Relaxed surfaces of Ca3Ga4O9 (Cmm2)

Miller indices refer to the conventional cell with roughly a = 14.4 Å, b = 16.8 Å, c = 5.3 Å. A slab's termination, or an adsorbate's site, needn't be the most stable one. Unless it was free, the lattice is the bulk crystal's, which may come from another functional.

A (131) slab (27 Ca, 36 Ga and 81 O atoms), relaxed in r2SCAN with the first 64 atoms held:
144
Lattice="12.2474 0 0 -6.1017 14.0276 0 0 0 27.4294" pbc="T T F"
Ga 5.783 5.784 11.598
O 3.372 9.555 11.556
O -2.034 9.743 11.614
Ga -0.362 10.448 11.626
Ga 8.32 4.189 11.698
O -0.398 12.3 11.667
Ga 3.344 7.731 11.78
Ca 5.955 9.743 11.843
Ca -2.884 7.5 11.881
O -4.443 11.181 11.925
Ca 1.688 13.439 11.928
O 4.776 4.226 11.996
O -0.679 2.854 12.071
O -0.322 7.159 12.098
Ga -4.999 12.924 12.133
O 5.062 7.339 12.304
O 5.405 12.632 12.251
Ga 10.148 1.793 12.507
O 7.375 5.568 12.482
O 6.377 1.037 12.768
O 1.582 4.662 12.941
Ca -0.747 5.011 12.967
Ga -3.113 10.451 12.967
O 0.63 9.971 13.092
O 8.798 3.024 13.186
Ga 0.537 8.14 13.316
Ca -1.744 13.73 13.379
O -4.188 13.905 13.408
O 2.397 7.577 13.463
O 8.257 8.892 13.513
Ca 1.151 2.209 13.666
Ca 2.788 10.381 13.722
Ga 4.715 13.211 13.825
Ga 7.261 2.098 13.915
Ga 4.672 3.847 13.853
O 2.876 12.744 13.856
O 10.854 1.007 14.022
O 3.517 2.465 14.07
Ga 2.364 5.744 14.125
O -2.389 6.26 14.104
O 4.978 9.774 14.14
O -2.363 11.512 14.216
O 6.314 3.499 14.637
O 4.109 5.41 14.632
Ca 7.915 5.274 14.683
Ca 4.964 7.528 14.685
O -0.485 3.763 14.947
O -0.093 8.113 15.03
Ga 8.084 8.794 15.316
O 5.673 12.565 15.275
O 0.267 12.753 15.332
Ga 1.939 13.457 15.344
O 8.005 1.282 15.385
Ga -1.626 7.199 15.416
Ga 5.645 10.741 15.498
O 3.96 0.164 15.643
Ca 10.09 2.422 15.646
Ca -0.583 10.51 15.599
Ca -3.991 12.753 15.561
O 7.077 7.235 15.715
O 1.622 5.864 15.789
O 1.979 10.168 15.817
Ga 3.404 1.906 15.851
O 1.56 1.614 15.97
O 7.947 6.722 7.998
O 5.414 8.302 8.079
O -2.853 9.553 8.143
Ca -0.935 10.563 8.292
O 3.286 13.889 8.321
O 0.355 12.238 8.446
O 9.645 4.064 8.533
Ca 7.565 4.644 8.475
O 2.974 9.871 8.516
Ga -3.109 7.91 8.707
Ga 4.736 9.805 8.697
Ga 1.823 13.121 8.92
Ga 6.575 7.405 9.074
Ca 9.361 1.878 9.208
O -1.638 6.991 9.348
O -2.212 12.125 9.293
O 11.526 1.507 9.414
Ga -1.65 5.131 9.591
Ca -4.019 10.926 9.586
O 5.765 10.849 9.726
O 5.963 5.806 9.798
O 6.755 0.311 9.918
Ga -0.814 13.079 9.932
Ca 4.855 13.286 9.937
O 0.146 4.664 9.981
Ca 0.494 7.304 10.028
Ga 2.307 10.327 10.128
O 0.547 9.662 10.181
Ga 0.048 2.795 10.316
O 7.558 3.298 10.348
O 7.776 8.276 10.258
Ga 2.435 0.713 10.407
O 2.575 12.093 10.412
O -4.877 13.446 10.357
O 2.568 6.71 10.575
O 1.883 2.407 10.659
O 4.135 0.521 10.84
Ca 5.783 2.071 10.88
Ca 2.514 4.561 10.92
O 9.441 0.749 11.289
O 9.816 5.165 11.323
O 7.364 10.337 16.062
O -2.552 8.594 16.233
Ga 0.232 4.724 16.287
O 8.656 4.025 16.594
Ca 1.555 8.016 16.551
Ga -0.741 13.504 16.683
O 3.777 7.566 16.831
Ca 6.519 2.945 16.904
O -1.203 6.014 16.933
O 2.891 12.881 16.89
Ca 3.66 5.137 17.006
Ga 2.88 11.087 17.051
O 4.156 2.927 17.157
O 4.74 10.583 17.165
O -1.419 11.877 17.297
Ca 5.058 13.472 17.307
O 11.298 1.58 17.441
Ga 9.401 5.363 17.43
Ga 0.77 2.173 17.551
O 5.872 5.216 17.554
Ga 6.727 6.785 17.598
O 1.013 3.981 17.745
O 5.91 0.815 17.777
Ga 4.39 8.867 17.888
O -5.219 12.563 18.124
O 0.118 8.673 18.186
O 8.506 6.638 18.312
Ca 7.311 10.331 18.343
Ca -2.069 8.307 18.431
O 6.059 8.352 18.452
O 2.731 9.941 18.625
O 1.906 1.357 18.876
Ca 4.237 1.491 18.941
Ga 0.912 9.993 19.049
Ga -4.097 13.61 18.976
Ga -1.705 11.585 19.092
O -2.911 10.204 19.177
O -2.465 13.251 19.613
O -0.033 11.229 19.858

A (221) slab (27 Ca, 36 Ga and 81 O atoms), relaxed in r2SCAN with the first 61 atoms held:
144
Lattice="11.0371 0 0 1.713 15.2187 0 0 0 28.166" pbc="T T F"
Ca 7.622 8.035 11.775
O 5.878 10.438 11.788
Ga 6.615 12.095 11.754
O 11.127 2.157 11.905
O 6.872 2.753 11.861
Ca 3.881 0.502 12.127
O 5.42 13.442 12.1
O 2.948 5.536 12.216
O 2.665 13.167 12.355
Ga 1.527 11.743 12.468
O 10.783 12.534 12.52
Ga 3.345 3.799 12.667
O 7.388 5.767 12.671
O 10.883 5.161 12.754
Ca 11.037 0.016 12.883
Ga 9.405 11.215 12.855
O 7.926 12.29 13.049
O 3.707 9.107 13.083
Ga 11.223 3.398 13.185
O 8.834 0.752 13.273
Ca 5.128 6.507 13.263
Ca 8.869 14.467 13.348
Ga 6.135 2.675 13.517
Ga 5.329 9.939 13.505
O 2.203 0.387 13.629
O 4.824 3.965 13.747
O 6.375 8.439 13.719
O 5.519 0.901 13.792
O 11.894 8.511 13.792
O 1.967 3.429 13.977
Ca 1.467 6.228 13.961
O 1.867 11.266 14.219
Ga 2.397 9.511 14.271
O 9.043 7.786 14.369
Ca 3.952 13.167 14.512
Ga 8.823 1.927 14.617
O 10.085 3.247 14.605
O 9.802 10.718 14.58
Ca 8.798 5.403 14.662
Ga 2.214 1.699 14.839
Ga 10.353 8.963 14.804
O 5.362 11.167 14.823
O 7.331 2.985 14.873
O 1.623 14.201 14.997
O 3.466 6.328 15.117
Ga 7.421 8.186 15.212
Ca 11.283 12.444 15.318
O 9.285 13.597 15.448
Ga 4.902 0.58 15.558
Ca 7.622 11.738 15.578
O 5.878 14.141 15.591
O 11.127 5.861 15.709
O 6.872 6.456 15.665
O 3.707 1.927 15.903
Ca 3.881 4.205 15.93
O 2.948 9.24 16.02
O 0.952 1.652 16.158
Ga 10.851 0.228 16.271
O 9.07 1.019 16.324
Ga 3.345 7.502 16.47
O 7.388 9.47 16.475
O 2.363 13.555 7.888
Ca 4.455 12.988 8.061
O 6.308 14.242 8.225
O 3.119 2.071 8.526
Ga 3.636 0.455 8.968
Ga 1.99 14.899 9.061
O 10.697 1.328 9.193
Ca 1.542 11.884 9.232
O 3.69 5.314 9.428
O 10.343 11.972 9.406
Ca 8.678 10.727 9.619
Ca 4.781 3.066 9.741
Ga 7.536 14.214 9.736
O 3.843 11.787 9.805
Ca 1.305 2.718 9.893
O 6.347 4.783 9.923
O 3.906 14.741 9.905
Ga 5.175 6.131 9.978
O 0.823 4.963 10.081
O 7.317 12.392 10.064
O 5.056 0.618 10.211
O 12.115 13.985 10.442
Ga 2.283 5.995 10.463
O 2.128 7.79 10.488
O 9.108 4.069 10.702
Ga 10.457 13.282 10.667
O 9.652 7.164 10.846
O 5.472 7.64 10.828
O 9.103 14.494 10.752
Ca 9.098 1.824 10.882
Ca 3.715 9.383 10.854
Ga 10.295 5.465 10.971
Ga 3.922 13.168 11.02
O 1.563 10.548 11.139
O 3.319 2.59 11.369
Ga 7.466 4.49 11.387
Ca 11.286 8.615 11.417
O 9.205 9.944 11.587
O 10.935 8.869 16.522
Ca 11.11 3.791 16.619
Ga 9.417 14.915 16.654
O 6.232 0.76 16.867
Ga 11.136 7.079 17.039
O 3.873 12.592 17.022
Ca 5.258 10.123 17.073
Ca 7.145 3.004 17.161
O 4.901 7.799 17.344
Ga 5.415 13.639 17.328
O 2.178 4.129 17.443
O 8.985 4.341 17.405
Ga 6.074 6.385 17.356
O 5.555 4.591 17.539
O 12.035 11.869 17.477
O 6.614 12.265 17.506
Ga 2.275 13.072 17.61
O 1.906 7.194 17.715
Ca 1.455 9.707 17.696
O 1.855 14.785 17.975
Ca 2.471 1.852 18.19
O 10.006 14.343 18.328
O 9.903 7.174 18.366
O 5.254 15.03 18.416
Ca 8.146 8.871 18.532
Ga 8.807 5.738 18.575
Ga 2.236 5.513 18.681
O 7.281 6.707 18.689
O 9.015 11.134 18.822
Ga 9.281 12.869 18.99
Ca 9.616 0.869 19.057
O 4.407 2.45 19.132
Ca 5.486 0.548 19.202
O 11.197 2.381 19.2
O 6.273 10.094 19.242
Ga 7.086 11.648 19.206
O 7.686 1.96 19.359
Ga 4.837 4.198 19.368
O 3.754 5.601 19.589
O 0.731 5.43 19.713
Ga 10.813 3.989 19.8
O 7.74 13.297 19.883
Ga 7.6 3.519 20.236
O 9.107 4.565 20.215
O 6.129 4.289 20.693

A (201) slab (27 Ca, 36 Ga and 81 O atoms), relaxed in r2SCAN with the first 68 atoms held:
144
Lattice="12.2474 0 0 0.7572 12.224 0 0 0 29.4389" pbc="T T F"
O 8.813 3.03 11.777
O 3.569 8.609 11.777
Ga 4.657 4.377 11.916
Ca 11.003 3.659 12.16
O 5.987 5.627 12.156
Ca 4.333 10.756 12.16
O 11.34 7.452 12.263
O 8.139 10.858 12.263
Ga 12.046 9.156 12.36
Ga 9.883 11.457 12.36
O 11.812 1.661 12.823
O 2.389 11.687 12.823
Ca 2.127 1.999 13.046
O 6.428 1.547 13.071
O 1.941 6.32 13.071
Ga 8.146 2.186 13.215
Ga 2.685 7.995 13.215
Ca 8.796 8.268 13.215
O 10.625 9.987 13.15
O 3.906 3.672 13.395
O 8.386 5.922 13.613
O 6.43 8.004 13.613
O 9.093 0.587 13.762
Ga 6.542 6.15 13.831
O 1.148 9.039 13.762
Ga 10.953 0.951 14.217
Ca 12.103 6.548 14.218
Ga 1.626 10.874 14.217
Ca 7.284 11.675 14.218
O 10.915 4.504 14.372
O 5.17 10.616 14.372
O 8.119 3.136 14.789
Ga 9.076 4.723 14.786
O 3.632 7.909 14.789
Ga 5.275 8.767 14.786
O 12.341 11.6 14.893
O 3.233 1.079 14.984
O 1.277 3.16 14.984
Ca 5.535 2.951 15.077
Ca 3.288 5.342 15.077
O 5.731 5.387 15.248
O 10.431 7.734 15.156
O 8.364 9.933 15.156
Ca 10.694 10.052 15.485
Ga 11.852 3.437 15.631
Ga 4.164 11.617 15.631
O 10.86 1.904 15.796
O 2.572 10.722 15.796
O 6.512 0.867 16.044
O 1.268 6.446 16.044
Ga 2.356 2.215 16.183
Ca 8.702 1.496 16.428
O 3.686 3.464 16.423
Ca 2.032 8.593 16.428
O 9.039 5.289 16.53
O 5.838 8.695 16.53
Ga 9.745 6.993 16.628
Ga 7.582 9.294 16.628
O 12.335 9.524 17.09
O 10.268 11.723 17.09
O 11.888 4.157 17.339
O 4.884 11.608 17.339
Ca 12.831 12.06 17.313
O 8.324 7.824 17.418
Ga 5.845 0.023 17.482
Ga 0.384 5.832 17.482
Ca 6.495 6.105 17.482
O 1.605 1.509 17.662
O 11.18 5.308 7.823
O 5.989 10.83 7.823
Ca 5.784 0.559 7.978
Ca 0.916 5.739 7.978
O 3.988 1.521 8.584
O 1.765 3.886 8.584
O 8.522 3.761 8.999
Ga 10.243 4.329 8.962
O 4.28 8.273 8.999
Ga 4.954 9.956 8.962
Ca 3.9 3.666 9.064
O 10.615 8.107 9.432
O 8.748 10.094 9.432
Ca 10.994 10.334 9.453
O 11.168 2.763 9.67
Ga 8.834 8.304 9.688
O 3.449 10.976 9.67
Ga 3.055 0.564 9.816
Ga 0.752 3.014 9.816
Ca 8.976 1.812 9.971
Ca 2.364 8.847 9.971
O 6.761 0.561 10.097
O 0.977 6.713 10.097
O 1.478 1.389 10.306
Ga 11.385 6.796 10.528
Ga 7.486 10.943 10.528
O 10.322 5.331 10.627
O 7.78 7.313 10.634
O 5.959 9.973 10.627
O 5.503 3.233 10.689
O 3.567 5.292 10.689
O 12.689 9.914 10.826
O 10.68 12.052 10.826
Ca 7.96 4.989 10.964
Ca 5.472 7.636 10.964
Ca 0.039 0.036 11.325
O 4.034 0.701 11.447
Ga 5.665 1.534 11.366
O 0.949 3.983 11.447
Ga 1.882 5.56 11.366
O 6.165 3.87 18.037
O 4.244 5.914 18.037
O 11.111 6.901 17.954
O 7.575 10.663 17.954
Ga 4.302 4.043 18.123
O 8.633 2.373 18.464
Ca 9.887 4.284 18.55
O 2.902 8.47 18.464
Ca 4.887 9.604 18.55
Ga 11.59 8.723 18.571
Ga 9.423 11.029 18.571
O 5.71 1.083 18.952
O 1.434 5.632 18.952
Ga 6.84 2.507 19.131
Ga 2.925 6.672 19.131
O 9.953 9.356 19.08
Ca 3.363 0.966 19.344
Ca 1.172 3.297 19.344
O 3.388 3.184 19.352
O 12.371 11.628 19.44
Ga 9.75 1.267 19.58
O 8.433 5.652 19.596
O 6.163 8.067 19.596
Ga 1.867 9.653 19.58
O 11.212 2.244 19.704
Ca 8.399 7.894 19.731
O 2.933 11.052 19.704
O 12.751 8.614 19.963
O 9.386 12.194 19.963
Ga 0.48 0.451 20.244
O 1.654 1.555 20.781
O 7.168 3.117 20.821
Ga 7.343 4.859 20.794
O 3.554 6.961 20.821
Ga 5.304 7.028 20.794
O 6.485 6.096 21.752

A (100) slab (36 Ca, 48 Ga and 108 O atoms), relaxed in r2SCAN with the first 88 atoms held:
192
Lattice="5.3086 0 0 0 33.5529 0 0 0 29.3665" pbc="T T F"
O 3.52 6.051 11.713
O 3.52 10.726 11.713
O 3.52 22.827 11.713
O 3.52 27.502 11.713
Ga 2.333 2.775 11.807
Ga 2.333 14.001 11.807
Ga 2.333 19.552 11.807
Ga 2.333 30.778 11.807
O 1.201 1.428 12.249
O 1.201 15.348 12.249
O 1.201 18.205 12.249
O 1.201 32.125 12.249
Ca 5.129 4.87 12.826
Ca 5.129 11.907 12.826
Ca 5.129 21.646 12.826
Ca 5.129 28.683 12.826
Ga 2.082 0 13.074
O 3.884 0 13.125
Ga 2.599 6.809 13.123
O 0.817 6.88 13.058
O 0.817 9.897 13.058
Ga 2.599 9.967 13.123
Ga 2.082 16.776 13.074
O 3.884 16.776 13.125
Ga 2.599 23.586 13.123
O 0.817 23.656 13.058
O 0.817 26.673 13.058
Ga 2.599 26.744 13.123
O 3.397 3.275 13.24
O 3.511 8.388 13.218
O 3.397 13.501 13.24
O 3.397 20.052 13.24
O 3.511 25.165 13.218
O 3.397 30.278 13.24
O 1.19 0 14.683
Ca 4.824 1.64 14.683
O 0.718 3.828 14.683
Ga 2.507 3.986 14.683
O 3.188 5.8 14.683
Ca 0.023 8.388 14.683
O 3.188 10.976 14.683
Ga 2.507 12.79 14.683
O 0.718 12.948 14.683
Ca 4.824 15.136 14.683
O 1.19 16.776 14.683
Ca 4.824 18.417 14.683
O 0.718 20.605 14.683
Ga 2.507 20.763 14.683
O 3.188 22.576 14.683
Ca 0.023 25.165 14.683
O 3.188 27.753 14.683
Ga 2.507 29.567 14.683
O 0.718 29.725 14.683
Ca 4.824 31.912 14.683
O 3.397 3.275 16.127
O 3.511 8.388 16.148
O 3.397 13.501 16.127
O 3.397 20.052 16.127
O 3.511 25.165 16.148
O 3.397 30.278 16.127
O 3.884 0 16.241
Ga 2.599 6.809 16.243
Ga 2.599 9.967 16.243
O 3.884 16.776 16.241
Ga 2.599 23.586 16.243
Ga 2.599 26.744 16.243
Ga 2.082 0 16.293
O 0.817 6.88 16.309
O 0.817 9.897 16.309
Ga 2.082 16.776 16.293
O 0.817 23.656 16.309
O 0.817 26.673 16.309
Ca 5.129 4.87 16.541
Ca 5.129 11.907 16.541
Ca 5.129 21.646 16.541
Ca 5.129 28.683 16.541
O 1.201 1.428 17.118
O 1.201 15.348 17.118
O 1.201 18.205 17.118
O 1.201 32.125 17.118
Ga 2.333 2.775 17.559
Ga 2.333 14.001 17.559
Ga 2.333 19.552 17.559
Ga 2.333 30.778 17.559
O 3.52 6.051 17.653
O 3.52 10.726 17.653
O 3.52 22.827 17.653
O 3.52 27.502 17.653
O 1.109 8.233 7.503
O 0.778 11.963 7.683
O 3.297 14.053 7.657
Ca 0.167 32.931 7.702
O 3.279 2.282 7.764
O 0.788 4.37 7.793
Ga 2.409 12.548 7.774
Ga 2.439 3.848 7.928
Ca 5.108 10.015 8.135
Ca 5.144 6.536 8.191
O 3.302 32.931 8.251
O 1.032 31.1 8.398
O 3.401 11.446 8.899
O 3.521 16.815 8.896
O 3.345 21.743 8.928
Ga 2.641 0.983 8.996
O 3.475 4.894 9.024
Ga 2.107 8.331 9.014
Ga 2.632 15.237 8.983
O 3.335 29.34 8.959
Ga 2.747 31.173 9.016
O 0.813 0.944 9.097
Ca 0.258 29.07 9.08
O 3.899 8.214 9.188
Ca 5.063 13.44 9.211
O 0.79 18.518 9.15
Ca 5.058 3.016 9.326
O 0.891 15.25 9.289
Ga 2.472 18.183 9.277
Ca 5.046 20.42 9.403
Ga 2.16 25.433 9.357
O 3.749 26.185 9.467
O 1.213 27.027 9.506
O 1.229 6.884 9.965
O 1.242 9.71 9.977
O 1.381 23.989 10.011
Ga 2.721 27.958 10.141
Ga 2.41 22.345 10.283
Ga 2.363 5.557 10.39
Ga 2.317 11.162 10.391
O 3.422 1.841 10.508
O 3.514 14.432 10.482
O 3.528 19.085 10.488
O 3.473 31.636 10.627
Ca 5.093 16.75 10.797
O 1.306 4.109 11.03
O 1.288 12.531 11.089
O 1.285 21.047 11.138
O 1.405 29.346 11.077
Ca 4.936 33.43 11.193
Ca 5.095 8.436 11.349
Ca 5.013 25.122 11.347
Ca 5.095 8.436 18.018
Ca 5.013 25.122 18.02
O 1.285 21.047 18.228
Ca 4.936 33.43 18.173
O 1.306 4.109 18.336
O 1.288 12.531 18.277
O 1.405 29.346 18.289
Ca 5.093 16.75 18.57
O 3.473 31.636 18.74
O 3.422 1.841 18.859
O 3.514 14.432 18.885
O 3.528 19.085 18.879
Ga 2.363 5.557 18.977
Ga 2.317 11.162 18.976
Ga 2.41 22.345 19.083
Ga 2.721 27.958 19.225
O 1.229 6.884 19.401
O 1.242 9.71 19.389
O 1.381 23.989 19.356
O 3.749 26.185 19.9
O 1.213 27.027 19.861
Ca 5.058 3.016 20.04
Ca 5.046 20.42 19.963
Ga 2.16 25.433 20.009
O 0.891 15.25 20.077
Ga 2.472 18.183 20.09
O 3.899 8.214 20.179
Ca 5.063 13.44 20.155
O 0.79 18.518 20.216
O 0.813 0.944 20.269
O 3.475 4.894 20.342
Ca 0.258 29.07 20.287
Ga 2.641 0.983 20.37
Ga 2.107 8.331 20.353
Ga 2.632 15.237 20.384
O 3.345 21.743 20.439
O 3.335 29.34 20.408
Ga 2.747 31.173 20.35
O 3.401 11.446 20.468
O 3.521 16.815 20.471
O 1.032 31.1 20.969
O 3.302 32.931 21.115
Ca 5.144 6.536 21.175
Ca 5.108 10.015 21.231
Ga 2.439 3.848 21.439
O 3.279 2.282 21.602
O 0.788 4.37 21.574
Ga 2.409 12.548 21.592
O 0.778 11.963 21.683
O 3.297 14.053 21.709
Ca 0.167 32.931 21.664
O 1.109 8.233 21.864
